Relaxed point defects in CuBSSe (I212121)

Each is one defect in a periodic cell, named by the atoms that it adds and removes. Nearby atoms may have rearranged, and its site needn't be the most stable one. Unless it was free, the lattice is the bulk crystal's, which may come from another functional.

Cu in place of one Se atom (B12Cu13S12Se11, charge -4, atomic moments summing to 0.5 μB), loosely relaxed in r2SCAN:
48
Lattice="7.8553 2.5166 4.6767 7.8553 -2.5166 -4.6767 0 10.0665 0" pbc="T T T"
Cu 7.195 3.227 -4.014
Cu 7.877 -1.304 -3.181
S 9.526 4.961 -2.374
S 6.063 2.439 -2.268
S 4.226 5.012 -2.296
S 11.579 7.456 -2.313
S 9.63 -0.158 -2.181
S 4.066 -0.081 -2.226
Cu 8.284 1.914 -2.174
S 11.619 2.496 -2.182
S 6.198 7.513 -2.219
Cu 2.553 1.341 -1.258
Cu 7.934 6.234 -1.333
B 5.177 3.731 -1.182
B 10.549 3.78 -1.211
Cu 13.129 6.245 -1.231
B 10.566 8.656 -1.162
B 5.156 8.772 -1.174
Cu 13.218 1.248 -1.14
Se 6.567 -0.106 -0.233
Se 9.157 2.653 -0.14
Se 6.565 4.767 -0.008
Se 3.859 7.659 -0.006
Se 9.173 7.722 0.043
Se 3.912 2.738 0.097
Se 11.78 4.787 0.087
Se 14.392 7.85 0.072
Se 11.808 9.805 0.063
Se 1.317 9.856 0.079
Se 14.389 2.708 0.229
Cu 1.276 4.502 0.345
B 7.762 8.97 1.09
B 7.916 3.661 1.206
Cu 5.272 1.196 1.269
Cu 10.432 1.246 1.263
Cu 5.294 6.281 1.348
B 2.666 8.743 1.289
B 13.072 8.826 1.346
B 12.989 3.579 1.359
Cu 10.344 6.15 1.446
B 2.603 3.802 1.535
S 6.895 7.744 2.229
S 6.81 2.489 2.333
S 8.738 4.859 2.323
S 8.808 10.179 2.265
Cu 10.04 8.052 3.083
B 7.848 11.364 3.413
B 8.131 7.744 3.596

B in place of one S atom (B13Cu12S11Se12, charge +1), loosely relaxed in r2SCAN:
48
Lattice="7.8553 2.5166 4.6767 7.8553 -2.5166 -4.6767 0 10.0665 0" pbc="T T T"
Cu 7.865 3.809 -3.437
Cu 7.856 -1.25 -3.347
S 4.246 0.055 -2.382
S 9.478 5.053 -2.379
S 9.479 -0.016 -2.306
S 6.271 2.518 -2.343
S 11.467 2.517 -2.34
S 4.246 4.983 -2.3
S 6.23 7.551 -2.339
B 11.253 7.553 -2.341
Cu 12.947 6.493 -1.622
Cu 7.863 1.225 -1.251
Cu 13.094 1.231 -1.323
Cu 2.633 1.269 -1.332
B 10.468 3.804 -1.28
Cu 2.628 6.277 -1.316
Cu 7.857 6.287 -1.333
B 10.569 8.743 -1.286
B 5.217 8.829 -1.255
B 5.274 3.732 -1.196
Se 11.794 4.937 -0.125
Se 14.347 7.747 -0.066
Se 9.187 2.745 -0.01
Se 14.402 2.718 -0.014
Se 1.331 4.803 -0.002
Se 6.547 4.837 0.006
Se 9.176 7.732 -0.024
Se 3.921 7.761 -0.029
Se 1.317 9.885 0.021
Se 11.779 9.859 0.024
Se 3.94 2.62 0.116
Se 6.492 9.873 0.061
B 7.87 3.788 1.232
B 13.128 3.822 1.187
B 7.893 8.804 1.235
Cu 10.485 1.277 1.312
B 2.613 3.75 1.271
Cu 5.239 6.322 1.32
Cu 10.489 6.282 1.331
B 13.074 8.792 1.25
B 2.715 8.878 1.281
Cu 5.09 1.064 1.615
S 6.887 2.516 2.334
S 8.873 5.033 2.335
S 6.888 7.554 2.335
S 8.876 10.069 2.336
B 7.868 6.279 3.434
B 7.891 11.333 3.435

B in place of one S atom (B13Cu12S11Se12, charge -1), loosely relaxed in r2SCAN:
48
Lattice="7.8553 2.5166 4.6767 7.8553 -2.5166 -4.6767 0 10.0665 0" pbc="T T T"
Cu 7.854 -1.264 -3.353
Cu 7.883 3.755 -3.346
S 4.243 0.028 -2.375
S 9.479 -0.016 -2.327
S 6.245 2.508 -2.337
S 11.463 2.509 -2.339
S 4.242 4.984 -2.3
S 9.483 5.032 -2.347
S 6.226 7.54 -2.334
B 11.251 7.543 -2.336
Cu 12.915 6.589 -1.563
Cu 13.083 1.218 -1.316
Cu 2.626 1.264 -1.329
Cu 7.88 1.261 -1.327
B 10.472 3.809 -1.256
Cu 2.626 6.306 -1.326
Cu 7.858 6.277 -1.32
B 10.511 8.7 -1.321
B 5.249 3.721 -1.195
B 5.234 8.81 -1.236
Se 11.818 4.931 -0.106
Se 9.188 2.728 0.009
Se 14.395 2.711 -0.008
Se 1.331 4.803 -0.009
Se 6.545 4.819 0.009
Se 9.145 7.739 0.008
Se 14.406 7.724 0.017
Se 3.908 7.777 -0.016
Se 11.766 9.814 0.018
Se 1.293 9.861 -0.003
Se 6.546 9.879 -0.01
Se 3.96 2.605 0.11
B 7.852 3.755 1.248
B 13.103 3.81 1.198
B 7.845 8.793 1.232
B 13.092 8.788 1.243
Cu 10.483 1.222 1.322
B 2.613 3.724 1.259
Cu 5.235 6.315 1.318
Cu 10.479 6.268 1.33
B 2.661 8.9 1.322
Cu 5.062 0.959 1.573
S 6.846 2.483 2.318
S 8.844 5.023 2.34
S 8.837 10.057 2.34
S 6.845 7.568 2.368
B 7.85 6.291 3.432
B 7.849 11.323 3.449

B in place of one S atom (B13Cu12S11Se12, charge -3), loosely relaxed in r2SCAN:
48
Lattice="7.8553 2.5166 4.6767 7.8553 -2.5166 -4.6767 0 10.0665 0" pbc="T T T"
Cu 7.984 -1.308 -3.352
Cu 7.902 3.932 -3.347
S 9.652 -0.018 -2.416
S 4.225 5.069 -2.383
S 4.225 -0.055 -2.292
S 6.24 2.507 -2.338
S 11.463 2.509 -2.336
S 9.65 5.037 -2.252
S 6.262 7.543 -2.338
B 11.387 7.54 -2.333
B 11.136 8.976 -1.743
Cu 12.8 6.317 -1.479
Cu 2.56 6.376 -1.398
Cu 7.902 1.081 -1.32
Cu 2.516 1.163 -1.276
Cu 13.12 1.34 -1.328
B 5.22 3.793 -1.291
Cu 7.98 6.329 -1.317
B 10.454 3.714 -1.167
B 5.231 8.747 -1.194
Se 3.894 2.758 -0.098
Se 6.572 4.838 -0.074
Se 14.286 7.729 -0.06
Se 1.18 9.719 -0.08
Se 9.134 2.641 0.026
Se 1.278 4.894 -0.025
Se 3.954 7.682 0.017
Se 11.82 9.917 -0.017
Se 14.43 2.689 0.077
Se 11.754 4.778 0.101
Se 9.038 7.881 0.09
Se 6.424 9.872 0.065
B 2.597 3.821 1.172
B 7.802 3.76 1.218
B 13.089 8.85 1.198
B 13.076 3.735 1.292
Cu 5.263 6.195 1.329
Cu 10.375 6.37 1.279
B 7.699 8.714 1.298
Cu 10.418 1.151 1.394
Cu 4.938 1.213 1.479
B 3.28 8.621 1.747
S 6.72 2.539 2.222
S 8.791 5.025 2.339
S 8.67 10.061 2.339
S 6.725 7.508 2.455
B 7.7 11.407 3.383
B 7.803 6.287 3.462

B in place of one S atom (B13Cu12S11Se12, charge -2, atomic moments summing to 0.6 μB), loosely relaxed in r2SCAN:
48
Lattice="7.8553 2.5166 4.6767 7.8553 -2.5166 -4.6767 0 10.0665 0" pbc="T T T"
Cu 7.884 -1.29 -3.352
Cu 7.874 3.754 -3.344
S 4.24 -0.003 -2.353
S 9.485 0.004 -2.337
S 6.227 2.509 -2.337
S 11.458 2.507 -2.335
S 4.238 5.017 -2.323
S 9.488 5.012 -2.338
S 6.23 7.541 -2.334
B 11.286 7.543 -2.338
Cu 12.923 6.579 -1.546
B 10.576 8.713 -1.375
Cu 13.099 1.242 -1.322
Cu 2.61 1.259 -1.324
Cu 7.874 1.264 -1.333
Cu 2.62 6.335 -1.329
Cu 7.884 6.301 -1.324
B 5.224 3.753 -1.219
B 10.467 3.796 -1.231
B 5.237 8.797 -1.22
Se 11.82 4.897 -0.065
Se 9.184 2.707 0.024
Se 14.406 2.704 0.012
Se 1.323 4.819 -0.02
Se 6.551 4.826 -0.005
Se 14.399 7.733 0.013
Se 3.924 7.758 0.004
Se 9.156 7.768 0.013
Se 1.304 9.829 -0.012
Se 11.781 9.839 -0.005
Se 6.543 9.872 -0.005
Se 3.959 2.641 0.065
B 2.61 3.738 1.237
B 7.839 3.749 1.245
B 13.08 3.782 1.222
B 7.827 8.774 1.239
B 13.091 8.805 1.227
Cu 10.48 1.189 1.334
Cu 5.242 6.291 1.327
Cu 10.462 6.27 1.326
B 2.724 8.888 1.377
Cu 5.064 0.969 1.552
S 6.821 2.484 2.295
S 8.824 5.023 2.342
S 8.802 10.056 2.342
S 6.818 7.568 2.387
B 7.834 6.298 3.434
B 7.828 11.342 3.442

B in place of one Se atom (B13Cu12S12Se11, charge +1), loosely relaxed in r2SCAN:
48
Lattice="7.8553 2.5166 4.6767 7.8553 -2.5166 -4.6767 0 10.0665 0" pbc="T T T"
Cu 8.158 3.559 -3.683
Cu 7.835 -1.292 -3.347
S 4.25 -0.006 -2.358
S 9.443 0.02 -2.379
S 11.444 2.525 -2.366
S 6.283 2.553 -2.425
S 9.474 4.998 -2.384
S 4.165 5.053 -2.263
S 6.217 7.527 -2.347
S 11.454 7.547 -2.35
Cu 2.658 1.26 -1.351
Cu 7.846 1.277 -1.365
Cu 7.886 6.289 -1.358
Cu 13.099 6.299 -1.364
Cu 13.105 1.336 -1.326
B 5.235 8.787 -1.258
B 10.47 8.838 -1.261
B 5.249 3.784 -1.236
B 10.491 3.772 -1.246
Cu 2.315 6.113 -0.997
Se 9.154 2.71 0.002
Se 3.905 2.758 -0.016
Se 14.464 2.759 0.013
B 1.315 4.518 -0.029
Se 6.563 4.839 -0.012
Se 11.786 4.843 -0.018
Se 3.909 7.718 -0.004
Se 14.4 7.715 0.019
Se 9.17 7.754 -0.022
Se 1.308 9.881 -0.017
Se 6.529 9.877 -0.017
Se 11.787 9.891 -0.021
B 2.49 3.931 1.131
B 7.867 3.787 1.242
B 13.125 3.778 1.206
B 2.615 8.807 1.21
B 7.861 8.812 1.227
B 13.052 8.805 1.248
Cu 10.442 1.233 1.334
Cu 5.214 1.253 1.321
Cu 5.268 6.293 1.34
Cu 10.472 6.284 1.325
S 6.843 2.528 2.334
S 8.882 5.028 2.35
S 6.908 7.549 2.338
S 8.846 10.042 2.385
B 8.033 6.416 3.509
B 7.833 11.336 3.454

B in place of one Se atom (B13Cu12S12Se11, charge -1), loosely relaxed in r2SCAN:
48
Lattice="7.8553 2.5166 4.6767 7.8553 -2.5166 -4.6767 0 10.0665 0" pbc="T T T"
Cu 8.247 3.582 -3.796
Cu 7.826 -1.297 -3.342
S 6.289 2.569 -2.454
S 4.27 0.008 -2.353
S 9.476 -0.037 -2.375
S 11.412 2.505 -2.388
S 9.472 5.053 -2.352
S 4.171 5.062 -2.254
S 6.209 7.54 -2.326
S 11.473 7.556 -2.335
Cu 2.657 1.262 -1.368
Cu 7.86 1.277 -1.409
Cu 13.134 6.29 -1.357
Cu 13.074 1.349 -1.344
B 5.242 3.776 -1.262
B 10.479 3.777 -1.277
Cu 7.88 6.329 -1.326
B 5.228 8.812 -1.235
B 10.47 8.828 -1.237
Cu 2.171 6.155 -0.857
Se 3.937 2.725 -0.03
Se 9.156 2.711 -0.028
Se 14.447 2.739 0.003
B 1.301 4.483 -0.009
Se 6.559 4.834 -0.026
Se 11.793 4.831 -0.022
Se 3.896 7.739 -0.015
Se 14.406 7.741 0.037
Se 9.184 7.76 0.019
Se 1.316 9.893 -0.014
Se 6.549 9.886 -0.017
Se 11.791 9.889 -0.007
B 2.436 3.814 1.086
B 7.862 3.777 1.221
B 13.134 3.776 1.204
B 2.623 8.819 1.235
B 7.843 8.811 1.248
Cu 5.24 1.267 1.332
Cu 10.466 1.275 1.325
Cu 5.251 6.284 1.332
Cu 10.496 6.277 1.338
B 13.044 8.81 1.268
S 6.84 2.542 2.346
S 8.868 5.003 2.326
S 6.915 7.525 2.339
S 8.831 10.094 2.345
B 7.829 11.348 3.444
B 8.058 6.334 3.539

B in place of one Se atom (B13Cu12S12Se11, charge -3), relaxed in r2SCAN:
48
Lattice="7.8553 2.5166 4.6767 7.8553 -2.5166 -4.6767 0 10.0665 0" pbc="T T T"
Cu 7.922 3.455 -3.703
Cu 7.813 -1.224 -3.314
S 11.507 2.607 -2.457
S 6.22 2.477 -2.37
S 4.267 5.035 -2.364
S 9.418 4.981 -2.412
S 9.511 -0.182 -2.295
S 4.202 -0.017 -2.309
S 11.415 7.498 -2.308
S 6.238 7.564 -2.317
Cu 7.883 1.131 -1.463
Cu 13.145 1.33 -1.376
Cu 2.638 1.363 -1.384
B 5.27 3.749 -1.3
B 10.494 3.772 -1.325
Cu 7.892 6.308 -1.302
Cu 13.051 6.358 -1.3
B 10.328 8.71 -1.182
B 5.236 8.82 -1.215
Cu 2.557 6.015 -0.981
Se 9.196 2.595 -0.152
Se 3.875 2.902 -0.056
Se 14.44 2.862 0.02
B 1.316 4.7 -0.01
Se 6.605 4.749 -0.047
Se 11.75 4.815 -0.004
Se 3.961 7.74 0.005
Se 14.433 7.77 0.048
Se 11.806 9.831 -0.038
Se 1.32 9.888 -0.009
Se 6.523 9.906 0.033
Se 9.151 7.673 0.171
B 2.745 4.527 0.616
B 7.975 3.638 1.16
B 2.592 8.78 1.227
B 13.094 8.824 1.25
Cu 10.49 1.203 1.298
Cu 5.094 1.308 1.315
B 13.058 3.726 1.255
B 7.845 8.829 1.324
Cu 5.41 6.285 1.362
Cu 10.427 6.137 1.472
S 6.865 2.439 2.288
S 8.767 4.839 2.276
S 6.849 7.651 2.442
S 8.913 10.033 2.411
B 7.877 11.316 3.442
B 7.754 7.012 4.032

B in place of one Se atom (B13Cu12S12Se11, charge -2, atomic moments summing to 0.7 μB), loosely relaxed in r2SCAN:
48
Lattice="7.8553 2.5166 4.6767 7.8553 -2.5166 -4.6767 0 10.0665 0" pbc="T T T"
Cu 7.896 3.434 -3.642
Cu 7.829 -1.215 -3.32
S 6.203 2.467 -2.354
S 11.509 2.615 -2.447
S 4.287 5.026 -2.375
S 9.423 4.971 -2.42
S 9.479 -0.141 -2.259
S 4.222 -0.028 -2.323
S 11.397 7.498 -2.314
S 6.246 7.56 -2.326
Cu 7.84 1.149 -1.417
Cu 2.652 1.32 -1.383
Cu 13.14 1.3 -1.396
B 5.259 3.753 -1.276
B 10.478 3.772 -1.306
Cu 7.895 6.297 -1.317
Cu 13.031 6.36 -1.293
B 10.333 8.724 -1.182
B 5.239 8.803 -1.221
Cu 2.602 5.973 -1.036
Se 9.196 2.593 -0.121
Se 3.85 2.888 -0.039
Se 14.449 2.852 -0.01
B 1.321 4.753 -0.013
Se 6.599 4.77 -0.037
Se 11.748 4.814 -0.009
Se 3.946 7.718 -0.004
Se 14.439 7.749 0.035
Se 11.811 9.836 -0.042
Se 1.315 9.897 -0.009
Se 6.507 9.895 0.049
Se 9.145 7.667 0.148
B 2.753 4.53 0.654
B 7.971 3.661 1.171
B 13.063 3.721 1.238
B 2.583 8.78 1.213
B 13.11 8.823 1.238
Cu 10.498 1.199 1.308
Cu 5.097 1.316 1.329
B 7.858 8.836 1.312
Cu 10.445 6.154 1.443
Cu 5.401 6.305 1.354
S 6.884 2.441 2.285
S 8.804 4.861 2.283
S 6.843 7.662 2.435
S 8.916 10.03 2.413
B 7.885 11.316 3.446
B 7.742 7.021 3.989

B in place of one Cu atom (B13Cu11S12Se12, charge +2), loosely relaxed in r2SCAN:
48
Lattice="7.8553 2.5166 4.6767 7.8553 -2.5166 -4.6767 0 10.0665 0" pbc="T T T"
B 7.857 -1.27 -3.468
Cu 7.86 3.769 -3.351
S 9.255 -0.139 -2.426
S 11.386 2.432 -2.351
S 4.314 5.107 -2.369
S 6.417 7.679 -2.426
S 4.254 -0.016 -2.298
S 6.24 2.512 -2.338
S 9.483 5.03 -2.337
S 11.451 7.56 -2.296
Cu 2.661 6.328 -1.365
Cu 2.622 1.259 -1.327
Cu 7.858 1.273 -1.324
Cu 13.078 1.278 -1.346
B 5.252 3.801 -1.257
Cu 7.867 6.293 -1.328
Cu 13.096 6.281 -1.327
B 10.459 3.738 -1.238
B 10.384 8.73 -1.205
B 5.31 8.889 -1.193
Se 1.306 4.863 -0.053
Se 3.918 2.723 -0.021
Se 9.169 2.69 -0.001
Se 11.863 4.74 -0.026
Se 6.538 4.853 -0.02
Se 14.407 7.747 -0.034
Se 3.923 7.792 -0.015
Se 11.731 9.898 -0.038
Se 14.514 2.587 0.052
Se 9.158 7.705 0.075
Se 6.564 9.901 0.07
Se 1.212 9.977 0.056
B 2.548 3.764 1.126
B 13.123 8.819 1.119
B 7.858 3.779 1.193
Cu 5.193 1.274 1.349
B 13.108 3.73 1.315
Cu 5.185 6.253 1.344
Cu 10.594 6.253 1.303
B 2.623 8.84 1.311
B 7.85 8.796 1.29
Cu 10.476 1.249 1.381
S 6.83 2.551 2.303
S 8.891 5.015 2.283
S 6.852 7.492 2.363
S 8.836 10.096 2.381
B 7.938 6.253 3.401
B 7.774 11.369 3.408

B in place of one Cu atom (B13Cu11S12Se12, charge +1, atomic moments summing to 0.5 μB), loosely relaxed in r2SCAN:
48
Lattice="7.8553 2.5166 4.6767 7.8553 -2.5166 -4.6767 0 10.0665 0" pbc="T T T"
B 8.314 -0.962 -3.687
Cu 7.858 3.771 -3.343
S 9.394 -0.026 -2.489
S 6.132 7.523 -2.361
S 4.234 -0.043 -2.322
S 6.23 2.5 -2.328
S 11.464 2.487 -2.327
S 4.186 5.003 -2.339
S 9.467 5.043 -2.303
S 11.452 7.556 -2.296
Cu 2.645 1.28 -1.385
Cu 7.796 6.333 -1.367
Cu 7.869 1.25 -1.332
Cu 13.119 1.271 -1.297
Cu 13.113 6.301 -1.326
Cu 2.628 6.356 -1.328
B 5.213 3.773 -1.239
B 10.477 3.753 -1.23
B 5.214 8.767 -1.212
B 10.41 8.762 -1.223
Se 3.932 2.699 -0.004
Se 9.157 2.696 -0.011
Se 11.885 4.73 -0.023
Se 6.529 4.841 -0.033
Se 1.329 4.866 -0.028
Se 9.135 7.726 0.015
Se 3.877 7.773 0.048
Se 14.37 7.767 0.026
Se 6.546 9.839 -0.003
Se 11.713 9.877 -0.032
Se 1.284 9.998 0.036
Se 14.622 2.559 0.079
B 2.642 3.81 1.166
B 7.834 3.773 1.196
Cu 5.224 1.209 1.324
B 13.118 3.7 1.334
Cu 10.528 6.218 1.267
Cu 5.23 6.276 1.338
B 2.598 8.839 1.319
B 7.842 8.804 1.265
B 13.007 8.79 1.255
Cu 10.436 1.232 1.354
S 6.816 2.533 2.307
S 8.873 5.02 2.274
S 6.865 7.513 2.359
S 8.802 10.107 2.39
B 7.93 6.269 3.415
B 7.744 11.381 3.45
